Relaxed structures from a DFT study of these cases:
- an O vacancy with added H near the interface of amorphous Al2O3 on amorphous InGaZnO4
- an O vacancy near the interface of amorphous Al2O3 on amorphous InGaZnO4

They can include metastable forms and reference structures, such as a clean host or a free molecule. Learned potentials proposed many of the starting structures, and made any amorphous part.

A periodic cell (Al52Ga20HIn20O157Zn20, charge +3), relaxed in r2SCAN:
270
Lattice="11 0 0 0 11 0 0 0 25.6374" pbc="T T T"
O 7.552 9.501 0.22
O 0.264 9.937 0.216
Ga 8.294 3.755 0.303
In 2.564 3.976 0.488
O 5.672 7.195 0.637
Zn 6.967 0.283 0.712
Zn 3.549 0.564 0.693
In 9.394 9.112 1.024
Ga 5.684 5.318 1.064
O 8.951 5.339 1.069
In 3.567 7.522 1.095
O 5.847 3.271 1.166
In 10.928 6.164 1.162
O 1.388 7.742 1.153
O 3.83 5.396 1.347
O 9.093 2.678 1.613
Zn 10.992 2.93 1.637
O 0.41 0.995 1.731
O 3.095 2.219 1.663
O 3.283 9.898 1.69
Zn 1.411 9.664 1.829
O 0.919 4.518 2.177
O 5.785 0.307 2.389
O 8.714 10.656 2.408
Ga 5.736 2.151 2.545
O 9.583 7.568 2.514
O 6.378 5.617 2.857
Zn 8.408 5.838 2.907
Ga 10.288 0.367 3.017
O 4.283 7.751 3.107
Ga 2.832 2.074 3.446
Zn 8.811 2.953 3.49
O 0.292 9.762 3.451
In 4.212 9.937 3.549
O 0.972 6.753 3.738
O 7.114 2.156 3.794
O 4.576 2.749 3.883
Zn 4.962 4.753 3.936
Ga 1.301 4.919 3.969
Ga 10.631 8.011 3.967
In 7.31 10.937 4.091
Zn 2.799 7.175 4.195
O 1.602 3.062 4.32
O 9.332 4.615 4.251
In 5.996 7.368 4.325
O 2.88 0.489 4.414
O 10.05 1.507 4.442
O 3.186 5.264 4.556
O 5.927 9.448 4.581
O 7.901 6.986 5.002
Zn 1.429 10.164 4.989
O 2.866 8.889 5.091
Ga 5.837 2.512 5.421
O 8.678 10.045 5.44
O 6.195 4.332 5.502
Zn 0.125 2.959 5.599
O 10.63 8.192 5.775
O 6.695 0.978 5.931
O 0.849 4.921 5.93
In 8.225 5.074 5.935
O 5.1 6.901 6.231
In 9.686 0.562 6.38
In 2.826 4.122 6.354
Zn 2.9 0.988 6.48
O 4.261 2.425 6.525
In 8.622 8.27 6.598
Zn 0.27 6.575 6.684
O 0.682 10.771 6.658
In 3.807 8.358 6.861
O 1.607 2.464 7.043
O 9.776 2.632 7.011
O 4.145 10.538 7.213
O 9.379 6.358 7.345
Zn 5.641 5.476 7.512
O 1.712 7.723 7.61
In 6.38 10.875 7.622
O 7.423 4.495 7.826
Ga 0.788 9.344 7.822
O 7.072 8.886 7.938
O 3.988 4.55 8.028
O 8.452 0.447 8.111
Ga 4.494 2.779 8.438
In 8.125 2.599 8.467
O 6.124 1.874 8.572
In 0.331 2.989 8.62
O 10.173 9.092 8.712
O 4.085 8.428 8.946
Zn 8.594 5.569 8.996
Ga 3.774 10.434 9.049
O 1.939 9.965 9.201
O 3.398 1.418 9.334
O 6.022 6.136 9.508
O 9.575 3.845 9.557
Zn 2.381 7.62 9.561
In 6.082 8.199 9.643
O 10.835 1.284 9.745
O 5.524 10.45 9.835
In 9.304 10.922 9.941
O 1.682 3.696 10.046
Zn 1.519 0.561 10.119
Ga 10.227 7.951 10.201
O 4.837 3.413 10.369
O 8.832 6.806 10.421
Zn 6.118 1.56 10.549
O 8.077 1.587 10.576
O 0.793 7.081 10.588
Ga 4.954 5.232 10.718
O 3.341 6.308 10.794
Ga 3.103 2.725 10.933
O 9.727 9.43 11.338
In 9.446 2.944 11.482
In 1.495 5.22 11.509
O 2.256 1.25 11.738
O 3.141 9.228 11.675
Zn 4.813 10.267 11.747
O 5.69 8.436 11.854
Zn 9.06 5.893 12.129
Ga 3.991 7.451 12.123
O 5.174 1.081 12.161
O 3.047 3.987 12.299
O 7.975 4.287 12.352
O 10.641 4.571 12.403
O 5.325 5.963 12.473
O 10.264 1.326 12.62
Ga 1.928 9.149 13.046
Ga 1.091 1.309 13.1
Ga 6.539 7.213 13.145
O 8.337 7.534 13.126
Ga 9.538 8.965 13.11
O 0.271 8.248 13.402
O 2.841 7.555 13.588
Ga 5.835 1.515 13.776
O 7.527 2.128 13.999
Al 7.778 3.925 14.041
Zn 3.659 4.169 14.03
O 1.54 10.691 13.979
O 1.462 5.319 14.104
O 0.873 2.648 14.296
Al 10.96 4.313 14.262
O 6.166 10.663 14.32
Al 0.645 6.872 14.459
O 9.297 10.192 14.476
H 7.126 10.557 14.475
In 9.472 1.356 14.568
O 10.093 6.08 14.744
O 5.69 7.775 14.741
O 4.961 2.718 14.781
O 9.361 3.578 14.808
O 7.2 5.49 14.846
O 3.49 9.389 15.183
Al 5.243 9.421 15.172
O 4.047 5.818 15.333
Al 3.339 7.493 15.383
Al 2.063 10.434 15.748
Al 8.663 6.293 15.793
O 2.856 3.593 15.857
O 1.671 7.037 15.882
Al 2.051 5.196 16.029
Al 5.742 5.979 15.97
Al 1.29 2.527 16.101
O 0.422 4.218 16.209
O 8.766 8.043 16.212
Al 9.689 9.59 16.173
O 2.279 1.07 16.252
O 10.489 1.778 16.41
O 0.464 9.749 16.376
Al 4.46 3.087 16.466
Al 9.734 3.45 16.72
O 5.687 9.516 16.832
O 5.687 4.358 16.889
O 8.26 10.404 16.886
O 8.72 4.962 17.002
O 7.937 2.51 17.144
O 6.757 6.846 17.2
O 3.847 7.625 17.239
Al 7.312 8.752 17.17
Al 7.256 4.061 17.636
O 2.791 10.139 17.606
O 4.324 2.018 17.841
O 2.404 5.256 17.789
Al 7.933 0.884 17.856
Al 4.267 9.216 17.873
Al 2.647 1.071 18.128
O 1.476 2.587 18.059
Al 0.963 9.583 18.134
Al 2.697 6.868 18.375
O 10.171 3.436 18.524
O 1.355 7.949 18.601
O 6.441 0.455 18.67
Al 1.137 4.312 18.656
O 10.206 9.125 18.667
O 0.943 0.229 18.837
Al 10.879 1.782 18.8
O 9.351 0.823 18.907
O 0.054 5.698 18.85
O 7.131 8.66 18.904
Al 7.227 6.832 19.052
O 7.461 4.696 19.261
Al 9.419 4.996 19.289
O 8.947 6.763 19.29
Al 10.674 7.412 19.284
Al 5.136 1.508 19.438
O 4.641 9.28 19.626
O 3.414 0.858 19.798
Al 9.45 10.282 19.785
O 3.473 6.729 19.948
Al 6.427 9.997 19.938
O 5.974 6.41 20.244
O 1.882 4.255 20.335
O 6.001 2.797 20.42
O 0.49 1.912 20.51
O 7.996 10.373 20.708
Al 0.996 0.181 20.771
Al 6.152 4.633 20.754
Al 4.881 7.748 20.786
O 2.106 9.767 20.832
O 5.547 0.361 20.92
O 9.781 4.678 20.988
O 0.108 7.439 21.007
Al 3.795 10.471 20.965
Al 2.957 5.484 21.074
O 10.494 10.332 21.141
Al 1.332 3.027 21.512
O 6.243 8.787 21.503
O 4.396 4.581 21.607
Al 6.599 1.662 21.829
Al 1.667 8.176 21.777
Al 0.071 5.778 21.867
O 3.632 8.276 22.003
O 1.852 6.3 22.174
O 8.251 2.355 22.261
O 7.179 4.886 22.266
Al 7.593 9.647 22.263
Al 8.842 4.19 22.418
O 2.728 2.457 22.485
O 1.028 0.463 22.572
O 0.501 4.022 22.663
O 3.875 10.942 22.782
Al 4.158 3.397 22.916
Al 10.627 10.245 22.929
O 6.979 0.139 23.096
O 5.618 2.426 23.129
O 9.784 5.936 23.121
O 9.079 9.091 23.058
Al 2.493 0.875 23.335
O 0.785 8.848 23.281
O 5.024 6.464 23.537
Al 4.143 7.933 23.642
Al 6.572 5.779 23.69
Al 9.276 7.458 23.792
Al 5.338 10.857 23.796
Al 8.685 1.719 23.878
O 10.003 0.559 24.2
O 9.319 3.546 24.199
O 7.569 7.181 24.199
Al 0.096 3.975 24.344
O 5.354 9.143 24.265
O 4.053 3.509 24.682
O 2.841 8.072 24.792
O 2.156 0.561 24.991
Al 5.716 2.687 25.018
Al 1.052 8.399 25.021
O 6.681 4.618 25.068
O 7.504 1.983 25.203
O 0.993 5.196 25.219
O 10.273 7.671 25.247
Al 6.548 8.236 25.21
O 5.195 0.852 25.27
O 0.606 2.618 25.35
Al 0.446 0.781 25.5

A periodic cell (Al52Ga20HIn20O157Zn20, charge +3), relaxed in r2SCAN:
270
Lattice="11 0 0 0 11 0 0 0 25.6374" pbc="T T T"
O 7.551 9.511 0.225
O 0.274 9.937 0.219
Ga 8.291 3.773 0.331
In 2.568 3.978 0.514
O 5.664 7.199 0.629
Zn 6.951 0.291 0.709
Zn 3.548 0.577 0.715
In 9.396 9.119 1.04
Ga 5.683 5.326 1.083
O 8.944 5.36 1.08
In 3.566 7.533 1.112
O 5.833 3.277 1.171
In 10.932 6.167 1.181
O 1.391 7.745 1.152
O 3.829 5.407 1.352
O 9.1 2.692 1.623
O 0.412 0.989 1.744
O 3.083 2.221 1.687
Zn 0.001 2.922 1.658
O 3.293 9.901 1.701
Zn 1.42 9.661 1.841
O 0.923 4.516 2.187
O 5.798 0.321 2.383
O 8.744 10.647 2.434
O 9.6 7.57 2.523
Ga 5.761 2.163 2.563
O 6.383 5.624 2.865
Zn 8.413 5.843 2.933
Ga 10.316 0.356 3.055
O 4.296 7.758 3.118
Ga 2.845 2.072 3.48
Zn 8.842 2.949 3.515
O 0.323 9.755 3.473
In 4.229 9.944 3.566
O 1.004 6.76 3.729
O 7.138 2.164 3.8
O 4.59 2.753 3.896
Zn 4.977 4.763 3.961
Ga 1.313 4.923 3.982
Ga 10.652 8.001 3.979
In 7.344 10.951 4.11
Zn 2.828 7.175 4.237
O 1.607 3.064 4.34
O 9.341 4.625 4.261
In 6.013 7.381 4.344
O 2.902 0.486 4.444
O 10.071 1.501 4.471
O 3.197 5.261 4.567
O 5.96 9.458 4.573
O 7.913 6.986 5.031
Zn 1.462 10.141 5.017
O 2.911 8.887 5.128
Ga 5.819 2.519 5.448
O 6.205 4.334 5.517
O 8.696 10.068 5.492
Zn 0.142 2.969 5.643
O 10.636 8.177 5.78
O 6.658 0.972 5.912
O 0.853 4.937 5.932
In 8.25 5.07 5.962
O 5.109 6.914 6.236
In 9.744 0.565 6.439
In 2.822 4.128 6.375
Zn 2.893 0.978 6.56
O 4.245 2.429 6.556
In 8.644 8.277 6.634
Zn 0.273 6.58 6.716
O 0.738 10.757 6.689
In 3.833 8.364 6.918
O 9.773 2.654 7.027
O 1.603 2.485 7.089
O 4.167 10.526 7.302
O 9.384 6.351 7.384
Zn 5.661 5.48 7.494
O 1.733 7.718 7.627
In 6.386 10.869 7.599
O 7.423 4.482 7.839
Ga 0.825 9.353 7.893
O 3.999 4.584 8.021
O 7.069 8.895 7.968
O 8.445 0.429 8.118
In 8.126 2.577 8.479
Ga 4.487 2.801 8.477
O 6.118 1.854 8.557
In 0.331 3.009 8.696
O 10.188 9.034 8.72
Zn 8.566 5.553 9.034
O 4.109 8.402 9.01
Ga 3.809 10.395 9.161
O 1.968 9.941 9.263
O 3.45 1.392 9.389
O 10.865 1.154 9.525
O 6.078 6.18 9.508
O 9.532 3.8 9.622
Zn 2.377 7.536 9.552
In 6.118 8.245 9.715
O 5.533 10.431 10.004
In 9.324 10.892 9.954
Zn 1.56 0.627 10.073
O 1.718 3.595 10.133
Ga 10.245 7.888 10.22
O 4.846 3.483 10.317
Zn 6.132 1.431 10.498
O 8.836 6.762 10.474
O 8.068 1.528 10.579
Ga 4.963 5.272 10.641
O 0.804 6.998 10.601
O 3.353 6.289 10.82
Ga 3.288 2.605 11.092
O 9.726 9.38 11.333
In 9.282 2.947 11.575
In 1.493 5.104 11.576
O 3.168 9.282 11.729
O 2.236 1.182 11.757
O 5.698 8.366 11.907
O 4.977 1.404 12.032
Zn 4.813 10.375 12.013
Ga 3.975 7.52 12.074
Zn 8.987 5.851 12.198
O 3.048 3.892 12.402
O 10.555 4.519 12.428
O 7.844 4.275 12.465
O 5.3 5.891 12.521
O 10.226 1.296 12.552
Ga 1.903 9.125 13.046
Ga 1.034 1.284 13.063
Ga 9.527 8.935 13.104
Ga 6.512 7.18 13.223
O 8.311 7.518 13.177
O 0.268 8.198 13.39
O 2.852 7.516 13.56
Ga 5.805 1.535 13.661
Zn 4.181 4.612 13.676
O 7.556 1.971 13.901
O 1.483 10.666 13.976
O 5.53 10.734 13.972
Al 7.54 3.82 14.142
O 1.409 5.269 14.052
O 0.747 2.567 14.314
Al 10.877 4.279 14.267
Al 0.635 6.825 14.446
In 9.463 1.315 14.543
O 9.423 10.174 14.45
O 5.439 3.168 14.615
O 10.081 6.048 14.753
O 5.602 7.799 14.793
O 9.241 3.554 14.854
O 7.152 5.569 14.889
Al 5.142 9.512 15.093
O 3.381 9.319 15.243
O 4.061 5.78 15.32
Al 3.335 7.476 15.351
Al 1.987 10.379 15.715
O 2.901 3.487 15.791
Al 8.656 6.298 15.772
Al 2.104 5.106 15.911
O 1.691 6.961 15.852
Al 5.734 6.137 16.03
Al 1.302 2.492 16.077
Al 9.678 9.582 16.118
Al 4.58 3.346 16.228
O 0.431 4.172 16.189
O 8.747 8.052 16.194
O 2.253 0.998 16.279
O 0.437 9.7 16.401
O 10.45 1.751 16.464
Al 9.708 3.442 16.707
O 5.647 9.608 16.771
O 8.279 10.427 16.861
O 5.69 4.528 16.966
O 8.718 4.994 17.024
Al 7.294 8.818 17.13
H 5.244 1.268 17.183
O 7.895 2.544 17.165
O 3.892 7.572 17.219
O 6.747 6.958 17.254
O 4.751 2.042 17.503
Al 7.256 4.114 17.664
O 2.416 5.2 17.718
O 2.744 10.079 17.651
Al 7.981 0.9 17.832
Al 4.253 9.19 17.834
O 1.49 2.546 18.049
Al 2.455 0.922 18.119
Al 0.932 9.525 18.145
Al 2.696 6.813 18.319
O 10.175 3.438 18.515
O 6.468 0.473 18.64
Al 1.129 4.297 18.603
O 1.362 7.901 18.589
O 10.213 9.102 18.722
O 0.899 0.195 18.847
Al 10.85 1.779 18.773
O 0.055 5.688 18.842
O 9.34 0.813 18.939
O 7.181 8.747 18.887
Al 7.249 6.92 19.064
O 7.481 4.698 19.297
Al 9.419 4.999 19.297
O 8.955 6.773 19.334
Al 10.685 7.393 19.297
Al 5.245 1.538 19.454
O 3.531 0.93 19.574
O 4.646 9.296 19.596
Al 9.421 10.258 19.806
O 3.476 6.716 19.907
Al 6.428 10.007 19.941
O 5.992 6.45 20.236
O 1.88 4.251 20.3
O 6.037 2.817 20.427
O 0.496 1.906 20.492
O 7.974 10.413 20.74
Al 0.931 0.182 20.813
Al 6.178 4.67 20.757
Al 4.857 7.759 20.767
O 2.131 9.85 20.817
O 5.537 0.393 20.894
Al 3.811 10.542 20.9
O 9.803 4.675 20.994
Al 2.958 5.479 21.043
O 0.133 7.446 21.014
O 10.462 10.313 21.172
Al 1.325 3.041 21.492
O 6.222 8.81 21.485
O 4.403 4.584 21.581
Al 1.68 8.181 21.786
Al 6.622 1.673 21.871
Al 0.084 5.782 21.874
O 3.606 8.256 21.992
O 1.864 6.284 22.164
O 8.267 2.367 22.292
O 7.192 4.905 22.273
Al 7.567 9.656 22.282
O 2.733 2.45 22.443
Al 8.857 4.216 22.433
O 0.994 0.477 22.597
O 0.511 4.019 22.672
O 3.868 10.961 22.74
Al 4.151 3.413 22.908
Al 10.603 10.242 22.966
O 6.931 0.145 23.086
O 5.618 2.458 23.128
O 9.782 5.948 23.113
O 9.056 9.097 23.076
Al 2.483 0.88 23.327
O 0.786 8.855 23.282
O 5.02 6.455 23.515
Al 4.135 7.918 23.636
Al 6.568 5.782 23.702
Al 9.268 7.46 23.806
Al 5.305 10.855 23.797
Al 8.719 1.766 23.917
O 9.995 0.562 24.23
O 9.334 3.567 24.22
O 7.56 7.186 24.205
O 5.347 9.138 24.25
Al 0.117 3.972 24.359
O 4.034 3.512 24.675
O 2.841 8.07 24.79
O 2.169 0.562 24.988
Al 5.708 2.7 25.022
Al 1.055 8.399 25.028
O 6.677 4.623 25.076
O 7.5 1.996 25.209
O 0.996 5.2 25.231
Al 6.544 8.248 25.217
O 5.18 0.861 25.259
O 10.272 7.678 25.251
O 0.617 2.613 25.361
Al 0.46 0.778 25.519

A periodic cell (Al52Ga20HIn20O157Zn20, charge +3), relaxed in r2SCAN:
270
Lattice="11 0 0 0 11 0 0 0 25.6374" pbc="T T T"
O 7.535 9.481 0.24
O 0.263 9.931 0.23
Ga 8.303 3.691 0.31
In 2.561 3.957 0.5
Zn 6.884 0.263 0.62
O 5.636 7.198 0.631
Zn 3.535 0.547 0.671
Ga 5.698 5.311 1.03
O 8.956 5.304 1.003
In 9.393 9.077 0.998
In 10.924 6.147 1.116
In 3.543 7.483 1.13
O 5.878 3.248 1.174
O 1.381 7.725 1.156
O 3.85 5.343 1.433
O 0.415 1.001 1.747
O 3.16 2.201 1.696
O 9.08 2.663 1.687
Zn 10.986 2.954 1.715
O 3.249 9.903 1.693
Zn 1.386 9.623 1.852
O 0.924 4.58 2.176
O 5.756 0.286 2.318
Ga 5.621 2.123 2.535
O 9.598 7.527 2.492
O 8.766 10.548 2.471
O 6.368 5.663 2.807
Zn 8.383 5.787 2.817
Ga 10.32 0.347 3.028
O 4.219 7.75 3.15
Ga 2.793 2.106 3.48
O 0.311 9.751 3.496
Zn 8.72 2.892 3.567
In 4.125 9.952 3.557
O 6.999 2.038 3.84
Zn 4.815 4.815 3.805
O 1.007 6.785 3.833
O 4.535 2.786 3.91
Ga 1.277 4.934 4.017
Ga 10.622 7.983 3.968
In 7.308 10.898 3.961
O 1.401 3.027 4.153
O 9.238 4.62 4.195
In 5.995 7.413 4.257
Zn 2.828 7.164 4.397
O 2.872 0.545 4.491
O 9.945 1.421 4.467
O 5.861 9.545 4.582
O 3.112 5.213 4.687
O 7.854 7.098 5.041
O 2.85 8.967 5.145
Zn 1.39 10.222 5.075
O 6.162 4.516 5.334
Ga 5.85 2.694 5.438
Zn 0.184 2.855 5.595
O 10.466 8.218 5.759
O 8.207 10.219 5.79
In 8.272 5.185 5.915
O 0.763 4.944 5.974
O 4.993 7.034 6.113
O 7.088 1.651 6.332
In 9.584 0.624 6.454
Zn 3.035 1.122 6.508
O 4.345 2.575 6.628
In 2.667 4.26 6.687
In 8.541 8.293 6.695
O 0.5 10.758 6.67
Zn 0.198 6.644 6.769
O 9.733 2.767 6.906
In 3.88 8.554 6.892
O 1.597 2.433 7.05
Zn 5.56 5.463 7.096
O 4.335 10.683 7.291
O 9.3 6.402 7.441
In 6.572 10.944 7.453
O 1.681 7.824 7.614
O 7.259 4.635 7.699
Ga 0.805 9.457 7.947
O 7.011 8.966 8.047
O 4.101 4.699 8.105
In 7.908 2.678 8.158
O 8.547 0.551 8.324
In 0.026 3.233 8.525
Ga 4.603 2.905 8.57
O 6.11 1.777 8.751
O 10.234 9.148 8.873
O 4.066 8.514 8.961
Zn 8.274 5.638 9.126
O 1.995 10.305 9.102
Ga 3.844 10.541 9.148
O 1.335 4.585 9.201
Zn 2.425 7.469 9.445
O 3.494 1.595 9.456
O 9.12 3.744 9.548
O 6.321 6.283 9.763
In 6.03 8.328 9.786
Zn 1.601 1.01 9.907
O 10.816 1.585 9.854
In 9.461 10.974 10.128
O 5.409 10.443 10.19
Ga 10.311 7.936 10.323
O 5.007 3.543 10.389
O 9.112 6.614 10.55
Zn 6.273 1.264 10.592
Ga 5.079 5.324 10.714
O 3.444 6.318 10.721
O 0.963 7.241 10.729
O 8.07 1.197 11.178
In 1.416 5.149 11.178
Ga 3.674 2.466 11.31
O 9.722 9.37 11.444
In 9.387 2.892 11.469
O 2.31 1.22 11.707
O 3.096 9.242 11.731
O 5.633 8.323 11.973
O 2.888 3.923 12.123
Ga 3.903 7.499 12.086
Zn 4.718 10.307 12.103
O 5.037 1.438 12.154
O 10.682 4.418 12.335
Zn 9.022 5.772 12.286
O 7.919 4.155 12.512
O 10.324 1.237 12.572
O 5.185 5.834 12.605
H 7.863 1.349 12.663
Ga 1.126 1.235 13.031
Ga 1.804 9.054 13.011
Ga 6.459 7.101 13.244
O 8.264 7.453 13.209
Ga 9.477 8.874 13.195
O 0.217 8.129 13.436
O 7.665 1.633 13.647
O 2.777 7.457 13.582
Zn 3.584 4.814 13.653
Ga 5.814 1.406 13.829
O 1.522 10.622 13.95
O 5.513 10.622 13.962
O 1.507 5.181 14.086
Al 7.518 3.755 14.182
Al 10.949 4.182 14.214
O 0.804 2.502 14.306
Al 0.684 6.738 14.415
O 9.467 10.108 14.545
In 9.653 1.217 14.581
O 10.103 5.915 14.636
O 5.766 2.932 14.848
O 9.234 3.395 14.834
O 5.628 7.724 14.823
O 7.164 5.494 14.884
Al 5.164 9.417 15.123
O 3.403 9.268 15.235
O 4.02 5.791 15.343
Al 3.288 7.461 15.411
O 2.993 3.479 15.71
Al 8.694 6.233 15.714
Al 2.049 10.372 15.706
O 1.647 6.91 15.88
Al 2.128 5.071 15.981
Al 5.729 6.061 16.026
Al 1.363 2.468 16.073
O 0.457 4.126 16.148
O 2.324 0.998 16.206
O 8.806 7.967 16.198
Al 9.747 9.504 16.236
Al 4.613 3.162 16.376
O 0.521 9.685 16.4
O 10.535 1.713 16.498
Al 9.741 3.388 16.706
O 5.695 9.536 16.773
O 8.305 10.354 16.898
O 5.698 4.461 16.98
O 8.759 4.944 16.977
Al 7.321 8.744 17.135
O 7.943 2.506 17.167
O 6.755 6.891 17.248
O 3.879 7.568 17.242
Al 7.288 4.083 17.645
O 2.842 10.121 17.634
O 4.429 2.022 17.721
Al 7.973 0.855 17.836
O 2.444 5.171 17.752
Al 4.304 9.18 17.851
O 1.552 2.552 18.013
Al 2.728 1.052 18.056
Al 1.042 9.557 18.14
Al 2.715 6.795 18.352
O 10.237 3.426 18.502
Al 1.156 4.262 18.636
O 1.406 7.915 18.602
O 10.249 9.101 18.636
O 6.482 0.442 18.658
Al 10.92 1.734 18.71
O 0.978 0.201 18.823
O 0.103 5.682 18.838
O 9.377 0.801 18.901
O 7.177 8.689 18.891
Al 7.27 6.863 19.055
O 7.515 4.697 19.271
Al 9.461 4.989 19.272
O 8.991 6.76 19.29
Al 10.718 7.396 19.267
Al 5.195 1.532 19.361
O 4.675 9.273 19.615
O 3.489 0.89 19.721
Al 9.47 10.251 19.758
O 3.499 6.694 19.928
Al 6.459 10.005 19.925
O 6.014 6.423 20.247
O 1.9 4.234 20.324
O 6.025 2.811 20.39
O 0.514 1.898 20.457
Al 0.999 0.172 20.737
Al 6.187 4.645 20.737
O 8.027 10.37 20.708
Al 4.893 7.747 20.772
O 2.153 9.787 20.822
O 5.579 0.377 20.904
Al 3.83 10.521 20.902
O 9.813 4.671 20.975
O 0.142 7.433 20.998
Al 2.973 5.464 21.063
O 10.52 10.289 21.118
Al 1.331 3.003 21.489
O 6.252 8.795 21.508
O 4.422 4.584 21.61
Al 6.607 1.682 21.799
Al 1.7 8.167 21.763
Al 0.093 5.765 21.853
O 3.634 8.215 22.005
O 8.264 2.35 22.244
O 1.864 6.268 22.17
O 7.208 4.88 22.261
Al 7.611 9.649 22.254
Al 8.873 4.178 22.404
O 1.02 0.473 22.545
O 2.737 2.451 22.474
O 0.494 3.979 22.659
O 3.878 10.94 22.74
Al 4.162 3.398 22.909
Al 10.646 10.235 22.907
O 7.002 0.141 23.101
O 5.628 2.433 23.116
O 9.801 5.921 23.11
O 9.093 9.081 23.055
Al 2.491 0.863 23.306
O 0.817 8.853 23.275
O 5.046 6.452 23.579
Al 4.145 7.91 23.647
Al 6.593 5.76 23.682
Al 5.338 10.851 23.747
Al 9.284 7.442 23.773
Al 8.683 1.693 23.854
O 10.014 0.549 24.196
O 9.327 3.517 24.201
O 7.583 7.164 24.213
O 5.352 9.144 24.249
Al 0.106 3.949 24.343
O 4.054 3.511 24.685
O 2.852 8.052 24.812
O 2.146 0.566 24.97
Al 5.721 2.696 25.004
Al 1.067 8.399 25.013
O 6.674 4.591 25.059
O 5.174 0.851 25.225
O 7.511 1.965 25.196
O 1.019 5.181 25.193
O 10.288 7.663 25.224
Al 6.532 8.221 25.195
O 0.603 2.623 25.403
Al 0.442 0.783 25.509
